Relaxed structures: P63mc AlN(10-10) on P2/c ScTaO4(010)

3 cells of AlN(10-10) on 2 of ScTaO4(010), with [0001] along [001]; the film is strained by +4.3% and +1.7% in the plane and −1.6% along its normal. The learned potential PET-MAD placed the film on the substrate, for up to three pairs of terminations. DFT then relaxed up to 6 Å on each side of the interface, with the rest of the substrate held and the rest of the film rigid, and the same atoms of each slab alone.

The strained slab of P63mc AlN(10-10) alone (42 Al and 42 N atoms), relaxed in r2SCAN+rVV10:
84
Lattice="0.1299 5.1068 0 -9.6067 0 0 0 0 30.24" pbc="T T F"
N -6.687 1.397 6.868
N -3.485 1.397 6.868
N -0.283 1.397 6.867
Al -6.636 3.163 7.024
Al -3.434 3.163 7.024
Al -0.231 3.163 7.024
Al -8.294 0.773 7.549
Al -5.091 0.773 7.549
Al -1.889 0.773 7.549
N -8.23 3.937 7.586
N -5.028 3.937 7.586
N -1.826 3.937 7.586
N -8.288 1.353 9.43
N -5.086 1.353 9.43
N -1.884 1.353 9.43
Al -8.233 3.27 9.436
Al -5.031 3.27 9.436
Al -1.828 3.27 9.436
N -6.625 3.907 10.243
N -3.422 3.907 10.243
N -0.22 3.908 10.243
Al -6.694 0.744 10.252
Al -3.492 0.744 10.252
Al -0.29 0.744 10.252
Al -6.632 3.283 12.043
Al -3.43 3.283 12.043
Al -0.228 3.283 12.043
N -6.686 1.349 12.056
N -3.484 1.349 12.056
N -0.282 1.349 12.056
Al -8.297 0.729 12.909
Al -5.094 0.729 12.909
Al -1.892 0.729 12.909
N -8.224 3.903 12.896
N -5.022 3.903 12.896
N -1.82 3.903 12.896
N -8.287 1.349 14.701
N -5.085 1.349 14.701
N -1.883 1.349 14.701
Al -8.233 3.283 14.687
Al -5.031 3.283 14.687
Al -1.829 3.283 14.687
N -6.623 3.903 15.54
N -3.421 3.903 15.54
N -0.218 3.903 15.54
Al -6.696 0.729 15.553
Al -3.493 0.729 15.553
Al -0.291 0.729 15.553
N -6.686 1.349 17.345
N -3.484 1.349 17.345
N -0.282 1.349 17.345
Al -6.632 3.283 17.332
Al -3.43 3.283 17.332
Al -0.228 3.283 17.332
Al -8.297 0.729 18.198
Al -5.094 0.729 18.198
Al -1.892 0.729 18.198
N -8.224 3.903 18.185
N -5.022 3.903 18.185
N -1.82 3.903 18.185
N -8.29 1.357 19.998
N -5.088 1.357 19.998
N -1.886 1.357 19.998
Al -8.232 3.3 19.983
Al -5.03 3.3 19.983
Al -1.827 3.3 19.983
Al -6.697 0.716 20.797
Al -3.495 0.716 20.797
Al -0.293 0.716 20.797
N -6.623 3.907 20.811
N -3.421 3.907 20.811
N -0.219 3.907 20.811
N -6.695 1.384 22.66
N -3.493 1.384 22.66
N -0.291 1.384 22.66
Al -6.631 3.324 22.687
Al -3.429 3.324 22.687
Al -0.226 3.324 22.687
Al -8.303 0.609 23.215
Al -5.101 0.609 23.215
Al -1.899 0.609 23.215
N -8.227 3.95 23.37
N -5.025 3.95 23.37
N -1.822 3.95 23.37
